Relaxed structures: Ta3Bi on amorphous Al2O3

The learned potential PET-MAD made the oxide and the electrode by melting and quenching. DFT then relaxed the atoms toward forces of 0.1 eV/Å.

A periodic stack of oxide and electrode (Al58Bi14O87Ta40), relaxed in r2SCAN:
199
Lattice="10.5 0 0 0 10.5 0 0 0 28.691" pbc="T T T"
O 8.752 2.032 0.136
O 0.677 6.307 0.311
O 6.312 6.33 0.33
O 8.727 7.941 0.327
Al 1.437 2.662 0.468
O 8.901 5.434 0.546
O 4.206 9.82 0.522
Al 8.323 9.761 0.468
O 3.227 2.171 0.705
Al 4.558 0.956 0.754
Al 5.008 5.412 1.044
O 1.628 9.085 1.046
O 0.013 3.578 1.141
Al 7.35 7.373 1.249
O 0.787 1.123 1.44
O 3.403 6.039 1.386
O 6.875 9.005 1.499
Al 10.345 5.267 1.679
Al 9.14 1.966 1.884
O 8.489 0.267 1.976
O 5.744 1.048 2.054
O 7.763 3.086 2.45
O 5.719 4.667 2.425
Al 1.859 9.142 2.757
Al 6.861 10.23 2.753
O 1.051 5.831 2.881
O 7.342 6.668 2.874
Al 7.601 4.806 3.022
Al 2.734 6.153 2.986
Al 0.857 0.922 3.228
Al 6.374 2.245 3.177
O 9.329 5.154 3.29
O 2.552 0.146 3.414
O 10.088 2.14 3.412
O 0.273 9.673 3.509
O 2.625 7.801 3.639
O 3.284 4.822 3.978
O 6.063 9.086 4.04
Al 5.111 4.615 4.096
O 7.118 0.937 4.157
O 5.036 2.819 4.163
Al 6.576 7.397 4.268
Al 0.06 5.783 4.371
O 5.195 6.351 4.649
O 6.953 4.441 4.662
Al 10.438 2.712 5.044
O 1.276 1.571 5.074
Al 2.518 0.371 5.203
O 0.36 7.348 5.176
Al 10.484 9.128 5.164
O 0.733 4.347 5.275
Al 2.332 7.845 5.464
Al 5.262 9.711 5.534
Al 2.52 4.546 5.59
O 4.194 0.638 5.677
Al 7.705 0.998 5.817
O 8.895 2.424 5.84
O 7.515 7.485 5.773
O 1.644 9.444 5.833
Al 4.801 2.324 5.851
O 4.116 8.412 5.897
O 9.115 9.885 5.974
Al 7.63 3.698 6.143
O 2.787 6.247 6.153
O 3.615 3.471 6.34
Al 4.534 6.718 6.289
O 6.482 2.335 6.425
O 6.664 10.124 6.554
Al 7.902 8.896 6.814
O 8.247 4.949 7.113
Al 7.354 6.386 7.293
O 5.66 6.119 7.386
O 7.917 7.844 8.239
Bi 10.273 1.848 8.978
Bi 3.893 8.326 9.08
Bi 3.079 1.16 9.231
Bi 6.874 2.152 9.609
Bi 4.055 4.766 9.612
Bi 10.025 5.866 10.168
Ta 7.802 8.213 10.373
Ta 8.611 0.161 10.94
Ta 1.537 3.729 10.854
Ta 2.175 6.639 10.893
Ta 5.691 10.164 10.899
Ta 0.841 0.868 11.515
Ta 9.271 3.192 11.489
Ta 6.296 4.421 11.543
Ta 5.204 7.386 11.535
Ta 2.743 9.422 11.464
Ta 3.438 1.619 12.091
Ta 8.056 6.254 12.266
Ta 6.554 1.869 12.591
Ta 3.628 4.683 12.577
Ta 10.292 8.554 12.699
Ta 7.417 9.181 13.142
Ta 0.528 5.633 13.159
Ta 9.387 0.936 13.427
Ta 2.752 7.568 13.392
Ta 1.248 2.925 13.732
Ta 4.722 9.963 13.715
Ta 8.788 3.724 14.041
Ta 5.513 7.031 14.146
Ta 1.814 0.03 14.285
Ta 6.085 4.344 14.364
Ta 4.093 2.301 14.503
Ta 8.479 6.69 14.85
Ta 6.998 1.324 15.149
Ta 3.115 5.216 15.151
Ta 0.819 7.561 15.408
Ta 9.344 9.525 15.422
Ta 9.996 1.84 15.948
Ta 0.256 4.751 15.911
Ta 3.594 8.22 15.949
Ta 6.536 9.001 15.934
Ta 4.326 0.43 16.537
Ta 2.216 2.556 16.526
Ta 7.969 4.036 16.601
Ta 5.808 6.19 16.633
Ta 5.085 3.296 16.819
Bi 1.292 10.022 17.27
Bi 8.955 7.184 17.647
Bi 7.282 1.109 17.995
Bi 2.89 5.444 18.009
Bi 10.371 3.338 18.498
Bi 5.092 8.6 18.503
Bi 3.714 1.918 19.028
Bi 6.505 4.687 18.979
O 2.091 5.579 21.332
O 9.742 6.991 21.351
O 4.83 4.03 21.654
O 8.024 4.115 21.685
Al 6.49 4.86 21.844
O 6.171 1.475 21.946
Al 0.691 6.337 22.007
O 6.742 6.564 21.95
O 7.281 8.882 22.132
Al 3.449 5.014 22.194
Al 8.356 7.455 22.239
Al 6.676 10.463 22.625
Al 5.435 2.742 22.822
Al 5.746 7.847 22.791
Al 9.152 3.958 22.895
O 4.134 6.58 22.965
O 0.118 4.86 23.074
O 5.048 9.525 23.067
O 1.286 7.396 23.352
O 2.832 3.976 23.617
O 6.105 4.293 23.681
O 8.962 7.162 23.977
O 7.501 0.348 24.062
O 4.582 1.816 24.111
O 9.019 2.921 24.176
Al 2.814 6.886 24.241
Al 4.28 10.437 24.319
Al 1.245 4.446 24.382
O 6.325 7.331 24.392
O 2.603 0.486 24.693
Al 2.897 2.396 24.721
Al 5.704 5.681 24.718
Al 0.083 7.228 24.844
Al 8.196 1.629 24.901
O 1.227 2.863 25.14
O 3.181 8.422 25.205
O 1.436 5.973 25.251
Al 7.873 7.223 25.433
O 0.312 8.982 25.439
O 4.127 6.018 25.463
Al 1.93 9.648 25.644
O 5.155 0.007 25.869
O 9.548 0.993 25.9
Al 5.251 1.756 26.11
O 6.963 2.11 26.107
O 6.911 5.734 26.099
O 7.93 8.926 26.074
O 3.769 2.727 26.261
Al 9.466 9.781 26.346
Al 0.087 2.383 26.403
O 9.501 6.875 26.419
Al 4.146 7.455 26.44
Al 6.395 9.548 26.752
O 9.888 3.837 26.966
O 5.518 8.138 27.115
O 2.064 9.851 27.375
O 1.019 1.684 27.735
Al 6.46 5.161 27.658
O 3.016 7.28 27.802
Al 7.183 1.935 27.931
O 7.188 0.074 27.977
O 5.305 1.881 28.039
Al 3.783 3.191 27.976
O 7.278 3.75 28.132
O 9.833 9.931 28.088
O 4.793 4.638 28.161
Al 9.667 6.722 28.152
O 2.253 4.133 28.306
Al 9.051 3.777 28.45
Al 0.88 0.068 28.617
Al 2.302 5.856 28.576
Al 2.952 8.901 28.572

A periodic stack of oxide and electrode (Al58Bi14O87Ta40), relaxed in r2SCAN:
199
Lattice="10.5 0 0 0 10.5 0 0 0 27.8896" pbc="T T T"
O 9.237 0.951 0.015
O 1.775 1.841 0.236
O 6.469 2.465 0.249
O 6.152 7.533 0.459
O 1.53 9.879 0.546
Al 1.524 7.997 0.633
Al 7.602 1.208 0.847
O 3.438 8.081 0.874
Al 10.154 9.987 0.864
O 4.465 3.668 1.046
O 10.193 3.175 1.144
Al 6.307 4.149 1.092
Al 0.781 4.683 1.203
O 1.628 6.358 1.401
Al 1.74 0.84 1.645
O 10.417 8.304 1.577
O 9.708 5.408 1.828
Al 6.519 7.248 2.196
O 6.04 5.567 2.272
O 0.185 0.484 2.389
O 7.392 3.611 2.371
Al 9.112 3.804 2.376
O 7.993 0.743 2.455
Al 3.486 3.333 2.48
O 1.971 4.249 2.61
Al 9.792 6.996 2.556
Al 3.816 8.267 2.584
O 2.978 1.584 2.742
O 8.102 7.434 2.974
O 5.522 8.506 2.978
Al 2.012 5.966 3.067
Al 9.37 1.043 3.471
O 3.487 6.778 3.493
O 2.957 9.476 3.548
O 9.557 2.83 3.802
Al 6.609 4.59 3.83
O 0.534 6.577 3.796
O 4.417 3.682 3.919
Al 3.557 0.586 4.07
O 8.345 5.244 4.339
O 5.294 0.487 4.418
Al 5.749 9.272 4.638
O 6.116 6.183 4.787
Al 7.794 6.936 4.772
O 9.344 0.182 5.04
O 7.01 3.276 5.021
Al 4.428 6.597 5.068
Al 8.976 3.818 5.221
O 7.228 8.662 5.266
Al 2.708 8.984 5.438
Al 6.076 1.853 5.5
Al 3.615 3.75 5.54
O 4.408 8.361 5.485
Al 0.328 6.633 5.574
O 2.812 0.275 5.687
O 9.287 7.51 5.678
O 3.505 5.412 5.869
O 1.573 7.817 5.874
Al 8.796 9.202 5.939
O 10.48 4.918 5.956
O 4.504 2.332 6.208
O 2.104 2.958 6.26
O 7.138 0.919 6.431
O 9.541 2.685 6.507
Al 8.833 1.094 6.629
Al 3.038 1.556 6.94
Al 0.556 3.602 7.078
O 9.188 10.039 7.476
Bi 6.575 3.938 8.319
O 3.32 1.78 8.701
Bi 1.822 9.43 8.699
Bi 2.651 6.413 8.789
Bi 5.808 9.561 8.93
Ta 5.409 6.276 9.471
Ta 9.64 10.474 9.498
Ta 3.479 3.683 9.567
Ta 1.363 1.803 9.701
Ta 0.758 4.462 9.693
Ta 8.826 2.808 9.804
Ta 8.267 5.359 10.312
Ta 0.313 7.411 10.526
Ta 7.765 8.16 10.456
Ta 4.216 0.855 10.608
Ta 3.887 8.292 11.102
Ta 7.399 0.887 11.202
Ta 5.581 3.602 11.166
Ta 1.663 10.246 11.49
Ta 3.131 5.605 11.731
Ta 10.181 1.794 11.973
Ta 6.095 6.269 12.004
Ta 9.56 9.499 12.214
Ta 0.271 4.737 12.254
Ta 2.678 2.664 12.406
Ta 8.886 6.817 12.576
Ta 7.909 3.848 12.857
Ta 6.706 8.995 12.856
Ta 1.262 7.688 13.201
Ta 5.638 1.803 13.309
Ta 3.758 10.23 13.295
Ta 8.257 0.818 13.939
Ta 4.194 7.409 13.88
Ta 4.928 4.487 13.955
Ta 0.92 0.187 14.175
Ta 2.191 4.971 14.35
Ta 0.028 2.872 14.544
Ta 6.994 6.526 14.595
Ta 9.867 5.654 14.846
Ta 9.236 8.526 14.869
Ta 2.873 2.192 15.09
Ta 6.281 9.2 15.474
Bi 7.553 3.779 15.824
Ta 1.527 7.157 15.917
Ta 3.26 9.191 15.905
Bi 5.406 1.256 16.373
Ta 4.99 6.88 16.477
Bi 9.098 0.738 16.661
Bi 3.914 4.329 16.929
Bi 0.758 4.242 17.081
Bi 7.946 7.136 17.266
Bi 2.358 0.903 17.665
Bi 0.416 9.037 17.676
Bi 5.341 9.205 18.35
Bi 3.004 7.21 18.587
Al 2.676 0.642 20.719
O 4.017 1.9 20.705
O 7.148 8.532 20.774
O 6.936 1.007 20.888
O 1.531 9.871 20.9
O 9.382 3.428 21.116
O 9.346 0.665 21.193
O 1.646 2.106 21.246
O 4.042 4.556 21.183
Al 8.318 2.099 21.398
Al 7.969 9.938 21.401
Al 5.283 1.004 21.513
O 4.132 10.108 21.475
Al 3.101 3.175 21.578
Al 6.754 7.267 21.848
Al 0.11 10.102 21.791
Al 0.417 3.227 21.874
O 4.922 7.271 21.896
O 9.435 8.839 22.141
O 1.607 4.482 22.232
O 6.685 5.418 22.155
Al 4.878 5.535 22.23
Al 4.029 8.686 22.463
O 7.752 2.636 23.055
O 5.471 1.521 23.169
O 7.59 10.21 23.153
Al 7.587 4.4 23.336
O 3.332 2.995 23.444
O 0.465 0.033 23.545
O 7.331 7.558 23.486
O 0.078 2.795 23.635
O 2.606 8.637 23.567
Al 2.607 4.584 23.66
Al 8.626 8.789 23.747
O 4.165 5.473 23.911
O 4.98 9.034 23.947
Al 7.098 1.181 24.043
O 8.997 5.02 24.217
Al 1.112 9.11 24.366
Al 4.446 2.058 24.535
Al 10.318 1.326 24.562
Al 10.419 4.165 24.719
O 10.13 8.206 24.672
Al 6.278 8.206 24.758
O 6.681 4.5 24.911
O 1.481 5.03 24.963
Al 3.567 9.507 24.974
O 3.386 0.78 25.138
O 8.691 0.933 25.137
O 5.98 1.179 25.493
Al 5.03 5.135 25.483
O 7.655 9.007 25.492
O 5.88 6.838 25.867
O 1.964 9.504 25.867
O 0.788 1.561 25.991
O 4.466 3.423 25.95
Al 8.174 4.704 25.974
O 9.591 3.63 26.243
Al 9.944 7.684 26.345
O 4.661 9.062 26.418
O 8.7 6.449 26.533
Al 8.392 10.323 26.549
Al 1.977 5.649 26.594
Al 2.26 0.697 26.689
O 3.706 6.087 26.677
Al 5.463 0.118 26.805
O 1.038 7.151 26.94
Al 7.097 6.684 27.162
O 9.569 9.139 27.229
Al 0.232 2.625 27.409
Al 4.523 7.565 27.395
Al 4.76 2.611 27.524
O 1.326 4.319 27.482
O 6.97 4.954 27.493
O 4.116 0.974 27.575
O 6.953 10.389 27.691

A periodic stack of oxide and electrode (Al58Bi14O87Ta40), relaxed in r2SCAN:
199
Lattice="10.5 0 0 0 10.5 0 0 0 28.9471" pbc="T T T"
O 0.329 0.035 0.167
O 6.118 0.085 0.244
O 8.348 1.825 0.344
O 5.882 7.475 0.341
Al 6.638 5.934 0.62
Al 6.778 8.944 0.551
Al 9.559 7.272 0.693
Al 9.865 1.194 0.942
Al 3.592 6.046 1.228
Al 2.449 1.533 1.34
O 5.171 5.098 1.37
Al 2.069 8.785 1.414
Al 7.213 0.944 1.631
O 8.187 6.45 1.553
O 0.571 7.686 1.687
O 0.755 1.962 1.944
O 3.402 2.873 1.972
O 3.351 7.667 2.14
O 2.499 10.408 2.146
O 6.195 2.206 2.22
O 7.066 9.615 2.218
Al 5.118 3.517 2.341
O 2.305 5.267 2.254
O 8.994 0.81 2.473
Al 1.12 6.421 2.932
Al 8.362 6.007 3.225
Al 10.312 1.395 3.438
Al 2.665 3.772 3.355
O 10.109 5.591 3.376
O 7.368 4.676 3.716
O 4.346 4.237 3.831
Al 6.974 8.964 3.821
Al 2.479 0.275 3.901
Al 3.703 7.783 3.967
O 8.204 7.612 4.058
O 1.802 7.399 4.245
O 5.576 7.918 4.153
O 0.742 0.121 4.34
O 2.803 1.977 4.303
O 9.909 2.719 4.472
O 1.576 4.471 4.616
O 3.476 9.501 4.556
Al 10.288 4.451 4.801
O 6.976 10.242 5.122
Al 7.412 4.372 5.439
Al 4.502 4.868 5.447
O 3.963 6.571 5.373
O 5.54 2.497 5.537
O 8.928 5.458 5.675
Al 8.72 7.255 5.726
Al 3.848 2.193 5.771
Al 5.62 7.208 5.859
Al 1.354 7.477 5.981
O 10.165 8.213 5.955
Al 0.339 9.905 5.985
Al 6.795 1.443 6.099
O 6.078 5.4 6.061
O 7.987 2.81 6.203
Al 9.709 2.32 6.274
O 3.413 3.834 6.44
Al 3.539 9.647 6.367
Al 1.774 4.494 6.451
O 0.26 3.652 6.636
O 7.276 7.835 6.56
O 1.865 9.089 6.589
O 9.969 0.687 6.679
O 3.541 0.803 6.691
O 4.973 8.7 6.771
Al 6.594 9.486 6.765
O 1.498 6.097 6.931
O 6.736 0.485 7.553
Bi 2.86 1.384 9.59
Bi 5.488 3.533 9.832
Bi 0.261 4.443 10.336
Bi 3.98 8.271 10.284
Bi 0.271 8.787 10.705
Bi 8.329 0.925 11.07
Bi 7.77 5.739 11.16
Ta 5.377 0.73 11.416
Ta 0.555 1.882 11.587
Ta 3.621 2.924 12.014
Ta 4.632 5.797 12.084
Ta 2.71 0.098 12.199
Ta 7.518 8.519 12.335
Ta 1.983 4.976 12.541
Ta 6.492 3.271 12.649
Ta 2.114 7.778 12.763
Ta 4.856 8.942 12.931
Ta 9.838 7.049 13.32
Ta 9.421 4.367 13.428
Ta 0.162 9.935 13.4
Ta 7.025 0.338 13.766
Ta 9.229 1.812 13.93
Ta 1.588 2.284 13.966
Ta 6.773 6.176 13.954
Ta 4.629 1.364 14.43
Ta 4.322 4.158 14.539
Ta 3.788 6.852 14.667
Ta 1.299 5.373 14.897
Ta 2.711 9.87 14.995
Ta 8.628 8.87 15.091
Ta 7.176 3.456 15.232
Ta 5.815 8.707 15.427
Ta 0.793 8.002 15.706
Ta 0.058 0.44 16.02
Ta 8.836 6.167 15.981
Ta 2.655 2.134 16.369
Bi 10.233 3.46 16.367
Ta 7.309 0.696 16.6
Ta 5.834 5.784 16.57
Ta 4.544 0.085 17.131
Ta 2.838 5.056 17.08
Ta 5.17 2.9 17.222
Ta 3.65 7.788 17.265
Ta 1.735 9.86 17.793
Ta 7.73 3.301 17.902
Ta 9.324 8.992 17.884
Ta 6.618 8.455 17.951
Bi 0.846 6.925 18.562
Bi 9.574 1.193 18.967
Bi 7.919 6.074 18.974
Ta 6.635 0.522 19.241
Bi 3.316 1.956 19.265
Bi 4.654 5.52 19.319
Bi 4.188 9.215 19.659
O 6.815 0.296 21.496
Al 8.367 9.742 21.456
O 10.064 8.968 21.669
Al 8.083 2.033 21.855
O 2.802 6.658 22.089
O 9.15 0.668 22.232
O 4.452 1.233 22.239
O 6.743 3.139 22.16
O 6.581 5.848 22.169
O 2.227 9.862 22.172
O 1.119 1.649 22.299
O 3.577 3.812 22.322
O 9.183 3.347 22.375
O 9.363 5.976 22.436
O 4.934 8.636 22.41
Al 0.355 10.405 22.487
Al 2.74 1.024 22.649
Al 5.041 2.951 22.625
Al 7.94 4.803 22.615
Al 3.053 8.299 22.57
O 7.78 8.404 22.555
Al 6.273 7.427 22.748
Al 9.483 7.671 22.708
Al 5.485 10.336 22.663
Al 2.702 5.168 22.997
Al 0.278 3.012 23.109
O 0.992 4.634 23.426
Al 10.087 5.634 24.226
O 10.423 7.42 24.231
O 0.458 10.067 24.218
O 2.824 8.144 24.304
O 2.816 1.179 24.407
O 5.193 2.808 24.386
O 8.197 5.154 24.415
O 5.421 10.438 24.416
O 5.882 7.223 24.49
O 3.592 5.407 24.623
O 0.21 2.404 24.769
Al 4.087 7.094 25.014
Al 4.403 1.398 25.229
Al 1.084 8.508 25.23
Al 1.246 0.821 25.252
Al 6.977 6.044 25.39
Al 4.59 4.119 25.453
O 10.429 5.127 25.999
Al 5.56 9.492 25.986
O 5.778 5.108 26.158
O 1.886 9.879 26.217
O 3.695 2.851 26.301
Al 0.119 3.242 26.369
O 1.817 7.139 26.461
O 4.429 8.094 26.487
O 7.146 9.264 26.543
O 8.153 6.695 26.581
O 4.757 0.414 26.705
O 10.203 8.844 26.77
O 1.043 1.666 26.895
Al 8.527 8.411 27.045
O 9.035 3.437 27.17
Al 8.979 5.281 27.346
Al 1.235 5.758 27.43
Al 2.475 2.554 27.47
O 1.478 4 27.567
Al 3.07 7.765 27.567
Al 0.93 9.8 27.678
O 6.012 2.598 28.013
Al 5.096 1.184 28.24
Al 7.626 3.072 28.231
O 10.213 6.136 28.416
O 7.599 4.852 28.557
O 2.898 6.276 28.564
O 2.281 8.922 28.636
O 3.261 1.541 28.711
O 8.473 8.483 28.876

A periodic stack of oxide and electrode (Al58Bi14O87Ta40), relaxed in r2SCAN:
199
Lattice="10.5 0 0 0 10.5 0 0 0 28.0997" pbc="T T T"
O 7.982 0.034 0.198
Al 4.644 4.895 0.466
Al 7.375 6.799 0.621
O 7.906 2.462 0.682
O 5.133 3.14 0.714
O 5.617 6.279 0.778
O 2.932 5.071 0.98
O 4.34 0.483 1.109
O 3.473 8.279 1.103
Al 1.832 7.389 1.233
O 0.393 6.171 1.298
Al 2.684 9.956 1.267
Al 0.547 1.89 1.362
O 6.697 8.306 1.603
Al 8.235 0.65 1.797
Al 6.633 2.933 1.766
O 1.362 3.303 1.902
Al 5.017 7.788 1.93
O 1.928 0.915 1.991
O 1.171 8.951 1.953
O 8.159 6.502 2.297
O 9.688 1.537 2.428
Al 1.908 4.907 2.519
O 8.88 9.61 2.541
O 6.697 1.253 2.576
Al 5.104 0.501 2.709
Al 9.832 6.096 2.724
O 6.494 4.233 2.861
O 2.314 6.656 2.884
Al 7.9 8.206 2.902
Al 2.502 2.288 3.112
O 4.949 9.313 3.136
Al 10.495 9.127 3.293
O 4.933 6.763 3.474
O 3.08 3.969 3.563
O 4.07 1.534 3.697
O 0.333 4.991 3.666
O 9.708 7.567 3.813
Al 6.206 5.565 3.921
Al 10.115 1.452 4.106
O 1.262 1.982 4.358
Al 3.126 7.115 4.402
O 7.268 8.225 4.6
O 10.263 10.273 4.636
Al 5.619 8.935 4.749
O 1.719 8.295 5.015
O 8.764 2.06 5.05
O 7.662 5.673 5.101
Al 3.686 4.324 5.194
O 5.787 0.134 5.282
O 5.34 4.883 5.386
Al 0.816 5.03 5.371
Al 8.752 7.151 5.407
Al 4.467 1.481 5.497
O 2.543 5.681 5.452
O 4.179 8.245 5.526
Al 7.212 1.19 5.738
O 6.061 2.501 5.849
O 2.944 0.451 5.995
Al 6.898 4.136 6.01
Al 1.73 1.947 6.097
O 3.337 2.846 6.066
O 10.323 6.264 6.096
Al 2.836 9.226 6.145
O 0.63 3.555 6.283
Al 0.687 7.758 6.427
Al 9.642 10.277 6.376
O 9.582 8.511 6.463
Al 9.568 2.724 6.622
O 0.179 1.212 6.827
O 8.109 0.327 6.886
O 8.213 3.703 7.047
O 1.911 8.488 7.503
Bi 4.023 0.572 9.044
Bi 4.949 7.208 9.406
Ta 2.292 8.708 9.582
Bi 8.043 6.448 9.8
Bi 0.217 3.664 9.938
Bi 10.241 9.939 9.9
Bi 7.743 2.669 10.058
Bi 3.453 3.867 10.6
Ta 0.467 6.817 10.786
Ta 2.277 1.278 11.392
Ta 4.503 9.396 11.433
Ta 7.613 10.418 11.369
Ta 3 6.71 11.509
Ta 5.234 1.579 11.568
Ta 5.992 4.396 11.723
Ta 8.993 8.152 11.955
Ta 9.976 1.654 12.13
Ta 8.883 4.933 12.177
Ta 6.237 7.034 12.326
Ta 1.517 9.342 12.394
Ta 1.288 4.064 12.701
Ta 7.456 2.138 13.06
Ta 3.845 2.905 13.739
Ta 0.938 6.815 13.704
Ta 6.542 9.607 13.738
Ta 3.729 0.306 13.767
Ta 3.906 5.463 13.82
Ta 3.848 8.107 13.781
Ta 9.738 9.591 14.222
Ta 1.109 1.573 14.321
Ta 6.816 4.516 14.347
Ta 8.431 7.027 14.367
Ta 9.715 4.19 14.704
Ta 8.734 1.491 15.276
Ta 1.87 9.329 15.292
Ta 5.838 1.556 15.394
Ta 5.857 7.032 15.366
Ta 1.924 4.278 15.457
Ta 4.664 9.485 16.187
Ta 4.859 4.288 16.318
Ta 3.07 6.813 16.33
Ta 10.441 7.585 16.269
Ta 7.655 9.316 16.328
Ta 2.961 1.506 16.379
Ta 0.05 0.122 16.809
Ta 7.992 6.154 16.802
Ta 0.169 2.809 16.965
Bi 7.606 3.29 17.244
Bi 0.262 5.516 18.187
Bi 2.283 9.219 18.223
Bi 5.197 0.986 18.302
Bi 2.872 3.816 18.32
Bi 5.657 7.428 18.271
Bi 9.077 8.751 18.685
O 9.235 5.993 20.567
O 10.369 0.516 21.049
Al 9.743 7.539 21.177
O 2.767 0.172 21.499
O 0.922 8.176 21.514
Al 1.121 9.995 21.587
O 7.605 1.646 21.724
Al 8.893 4.747 21.7
Al 9.305 1.546 21.894
O 9.943 3.281 21.87
O 7.165 4.389 21.897
O 4.757 2.807 22.008
Al 3.374 1.649 22.148
Al 6.509 2.802 22.33
O 8.7 8.326 22.264
O 6.007 7.227 22.394
O 2.381 3.117 22.465
O 0.651 5.718 22.464
Al 0.881 3.967 22.677
Al 1.84 7.058 22.726
O 3.222 5.76 22.793
O 3.302 8.192 22.933
Al 3.906 4.125 22.998
Al 7.209 8.415 23.098
Al 6.983 5.824 23.162
O 8.75 5.509 23.345
Al 4.511 6.908 23.343
O 1.232 10.145 23.407
Al 2.983 9.787 23.581
O 3.834 0.85 23.734
O 9.27 1.009 23.682
O 5.454 5.034 23.653
O 6.679 9.907 23.715
O 6.417 2.171 24.111
Al 7.559 0.776 24.213
Al 10.273 5.902 24.219
O 0.474 4.197 24.377
O 1.005 7.267 24.436
Al 0.157 0.379 24.545
O 7.244 7.248 24.478
O 4.017 3.47 24.722
Al 4.782 1.891 24.794
O 4.649 6.792 25.197
O 2.94 9.205 25.316
Al 4.897 4.972 25.436
O 0.828 1.774 25.483
Al 0.095 3.37 25.835
Al 1.385 8.326 25.847
O 9.61 5.864 25.891
Al 6.254 7.31 25.917
O 7.865 0.519 25.984
O 0.409 9.848 25.984
O 6.527 5.285 26.222
O 8.873 3.191 26.32
O 4.642 1.111 26.419
Al 8.218 4.894 26.511
O 5.576 9.073 26.546
Al 4.021 9.867 26.519
Al 1.252 0.787 26.921
O 3.959 4.669 26.94
Al 7.251 9.597 27.033
O 0.794 4.399 27.156
O 7.519 7.814 27.191
Al 8.543 1.617 27.346
O 1.208 7.361 27.391
O 2.531 2.319 27.648
Al 10.414 5.997 27.568
O 2.536 10.211 27.585
Al 2.412 4.084 27.661
O 10.386 1.402 27.91
Al 4.185 1.801 28.023
O 8.621 5.584 28.096
